Relaxed structures: I-4 InPS4(100) on P63/mmc GaS(0001)

2 cells of InPS4(100) on 9 of GaS(0001), with [01-1] along [11-20]; the film is strained by +2.6% and −4.8% in the plane and +0.2% along its normal. The learned potential PET-MAD placed the film on the substrate, for up to three pairs of terminations. DFT then relaxed up to 6 Å on each side of the interface, with the rest of the substrate held and the rest of the film rigid, and the same atoms of each slab alone.

The interface (54 Ga, 14 In, 14 P and 110 S atoms), relaxed in r2SCAN+rVV10:
192
Lattice="10.7352 0 0 -5.3676 9.2969 0 0 0 56" pbc="T T F"
S 0 2.069 6.609
S 3.579 2.069 6.609
S 7.157 2.069 6.609
S -1.789 5.168 6.609
S 1.789 5.168 6.609
S 5.368 5.168 6.609
S -3.578 8.267 6.609
S 0 8.267 6.609
S 3.578 8.267 6.609
Ga 1.789 1.036 7.689
Ga 5.368 1.036 7.689
Ga 8.946 1.036 7.689
Ga 0 4.135 7.689
Ga 3.578 4.135 7.689
Ga 7.157 4.135 7.689
Ga -1.789 7.234 7.689
Ga 1.789 7.234 7.689
Ga 5.368 7.234 7.689
Ga 1.791 1.032 10.134
Ga 5.369 1.032 10.134
Ga 8.948 1.032 10.134
Ga 0.002 4.131 10.134
Ga 3.58 4.131 10.134
Ga 7.159 4.131 10.134
Ga -1.787 7.23 10.134
Ga 1.791 7.23 10.134
Ga 5.369 7.23 10.134
S 0 2.066 11.211
S 3.578 2.066 11.211
S 7.157 2.066 11.211
S -1.789 5.165 11.211
S 1.789 5.165 11.211
S 5.368 5.165 11.211
S -3.578 8.264 11.211
S 0 8.264 11.211
S 3.578 8.264 11.211
S 1.789 1.033 14.362
S 5.368 1.033 14.362
S 8.946 1.033 14.362
S 0 4.132 14.362
S 3.578 4.132 14.362
S 7.157 4.132 14.362
S -1.789 7.231 14.362
S 1.789 7.231 14.362
S 5.368 7.231 14.362
Ga 0 2.066 15.436
Ga 3.578 2.066 15.436
Ga 7.157 2.066 15.436
Ga -1.789 5.165 15.436
Ga 1.789 5.165 15.436
Ga 5.368 5.165 15.436
Ga -3.578 8.264 15.436
Ga 0 8.264 15.436
Ga 3.578 8.264 15.436
Ga 0 2.066 17.873
Ga 3.578 2.066 17.873
Ga 7.157 2.066 17.873
Ga -1.789 5.165 17.873
Ga 1.789 5.165 17.873
Ga 5.368 5.165 17.873
Ga -3.578 8.264 17.873
Ga 0 8.264 17.873
Ga 3.578 8.264 17.873
S 1.789 1.033 18.946
S 5.368 1.033 18.946
S 8.946 1.033 18.946
S 0 4.132 18.946
S 3.578 4.132 18.946
S 7.157 4.132 18.946
S -1.789 7.231 18.946
S 1.789 7.231 18.946
S 5.368 7.231 18.946
S 0 2.066 22.097
S 3.578 2.066 22.097
S 7.157 2.066 22.097
S -1.789 5.165 22.097
S 1.789 5.165 22.097
S 5.368 5.165 22.097
S -3.578 8.264 22.097
S 0 8.264 22.097
S 3.578 8.264 22.097
Ga 1.791 1.031 23.166
Ga 5.369 1.033 23.169
Ga 8.945 1.035 23.168
Ga -0.002 4.133 23.171
Ga 3.579 4.133 23.167
Ga 7.157 4.132 23.175
Ga -1.791 7.231 23.172
Ga 1.786 7.231 23.166
Ga 5.368 7.23 23.171
Ga 1.796 1.028 25.601
Ga 5.377 1.031 25.607
Ga 8.947 1.041 25.604
Ga 0 4.13 25.608
Ga 3.58 4.134 25.603
Ga 7.159 4.133 25.62
Ga -1.793 7.226 25.613
Ga 1.775 7.229 25.597
Ga 5.363 7.231 25.611
S 0.014 2.06 26.669
S 3.587 2.065 26.674
S 7.161 2.065 26.694
S -1.785 5.163 26.697
S 1.79 5.167 26.669
S 5.363 5.166 26.694
S -3.582 8.264 26.692
S -0.007 8.264 26.683
S 3.562 8.267 26.654
S 1.946 3.134 29.72
S 1.551 7.021 29.845
S 4.801 7.852 29.777
S -1.33 2.427 29.941
P 0.259 2.877 30.905
P 3.085 7.486 30.892
In 3.004 4.046 31.72
In -4.972 8.744 31.821
S 0.258 4.667 32.054
S 3.008 9.251 32.089
S 0.911 1.669 32.537
S 7.387 3.304 32.525
S 3.685 6.213 32.479
S -0.643 7.964 32.535
S 4.31 2.249 32.823
S -3.709 6.897 32.851
P 5.917 2.943 33.9
In -1.375 4.067 33.864
P -2.103 7.592 33.921
In 1.334 8.714 33.867
S 2.93 0.015 34.985
S 5.601 4.658 34.977
S 6.385 1.473 35.249
S -1.638 6.12 35.266
S 2.042 3.292 35.388
S 4.728 7.935 35.388
S -1.069 2.346 35.654
S 1.615 6.994 35.654
P 0.552 2.941 36.744
In 3.959 4.08 36.738
P 3.236 7.59 36.744
In -4.092 8.728 36.738
S 8.309 0.007 37.817
S 0.258 4.656 37.817
S 0.959 1.477 38.105
S 3.643 6.126 38.105
S 7.405 3.284 38.209
S -0.647 7.932 38.209
S 4.299 2.346 38.477
S -3.753 6.994 38.477
P 5.919 2.941 39.567
In -1.408 4.08 39.561
P -2.132 7.59 39.567
In 1.276 8.728 39.561
S 2.942 0.007 40.641
S 5.625 4.656 40.641
S 6.327 1.477 40.929
S -1.725 6.126 40.929
S 2.037 3.284 41.033
S 4.721 7.932 41.033
S -1.069 2.346 41.301
S 1.615 6.994 41.301
P 0.552 2.941 42.391
In 3.959 4.08 42.385
P 3.236 7.59 42.391
In -4.092 8.728 42.385
S 8.309 0.007 43.464
S 0.258 4.656 43.464
S 0.959 1.477 43.752
S 3.643 6.126 43.752
S 7.405 3.284 43.856
S -0.647 7.932 43.856
S 4.259 2.388 44.165
S -3.793 7.036 44.165
P 5.919 2.941 45.217
In -1.385 4.047 45.23
P -2.132 7.589 45.217
In 1.298 8.696 45.23
S 3.054 0.017 46.317
S 5.738 4.665 46.317
S 6.349 1.478 46.575
S 1.88 3.266 46.644
S -1.702 6.127 46.575
S 4.563 7.914 46.644
S -1.053 2.354 47.045
S 1.631 7.002 47.045
In 0.81 0.258 47.327
In 3.494 4.906 47.327
P 0.496 3.185 48.24
P 3.18 7.833 48.24
S 8.168 0.109 49.258
S 0.117 4.758 49.258
S 1.058 1.556 49.385
S 3.741 6.204 49.385

The strained slab of I-4 InPS4(100) alone (14 In, 14 P and 56 S atoms), relaxed in r2SCAN+rVV10:
84
Lattice="10.7352 0 0 -5.3676 9.2969 0 0 0 33.6" pbc="T T F"
S 2.03 3.198 6.962
S 4.713 7.847 6.963
S -1.208 2.382 7.106
S 1.474 7.032 7.107
P 0.341 2.859 8.119
P 3.024 7.508 8.12
In 3.047 4.078 8.994
In -5.005 8.727 8.995
S 0.296 4.635 9.302
S 2.979 9.285 9.302
S 0.977 1.623 9.729
S 3.66 6.272 9.728
S 7.405 3.317 9.77
S -0.646 7.965 9.77
S 4.327 2.262 10.084
S -3.725 6.912 10.083
In -1.351 4.071 11.103
In 1.333 8.72 11.103
P 5.939 2.953 11.151
P -2.111 7.601 11.151
S 2.937 0.021 12.224
S 5.621 4.67 12.224
S 6.405 1.478 12.493
S -1.646 6.127 12.494
S 2.054 3.302 12.63
S 4.738 7.95 12.63
S -1.057 2.359 12.898
S 1.627 7.008 12.898
P 0.563 2.955 13.988
In 3.971 4.093 13.982
P 3.247 7.603 13.988
In -4.08 8.742 13.982
S 8.321 0.021 15.061
S 0.269 4.669 15.061
S 0.971 1.49 15.349
S 3.654 6.139 15.349
S 7.416 3.297 15.453
S -0.635 7.945 15.453
S 4.31 2.359 15.721
S -3.741 7.008 15.721
P 5.931 2.955 16.811
In -1.397 4.093 16.805
P -2.121 7.603 16.811
In 1.287 8.742 16.805
S 2.953 0.021 17.884
S 5.637 4.669 17.884
S 6.338 1.49 18.173
S -1.713 6.139 18.173
S 2.049 3.297 18.277
S 4.732 7.945 18.277
S -1.057 2.359 18.544
S 1.627 7.008 18.544
P 0.563 2.955 19.634
In 3.971 4.093 19.628
P 3.247 7.603 19.634
In -4.08 8.742 19.628
S 8.321 0.021 20.708
S 0.269 4.669 20.708
S 0.971 1.49 20.996
S 3.654 6.139 20.996
S 7.416 3.297 21.1
S -0.635 7.945 21.1
S 4.27 2.401 21.409
S -3.781 7.049 21.409
P 5.931 2.954 22.461
In -1.374 4.061 22.474
P -2.121 7.603 22.461
In 1.31 8.709 22.474
S 3.066 0.03 23.561
S 5.749 4.678 23.561
S 6.361 1.491 23.819
S -1.691 6.14 23.819
S 1.891 3.279 23.887
S 4.575 7.928 23.887
S -1.041 2.367 24.289
S 1.643 7.016 24.289
In 0.822 0.271 24.571
In 3.505 4.919 24.571
P 0.508 3.198 25.484
P 3.192 7.847 25.484
S 8.18 0.123 26.502
S 0.128 4.771 26.502
S 1.069 1.569 26.629
S 3.753 6.218 26.629
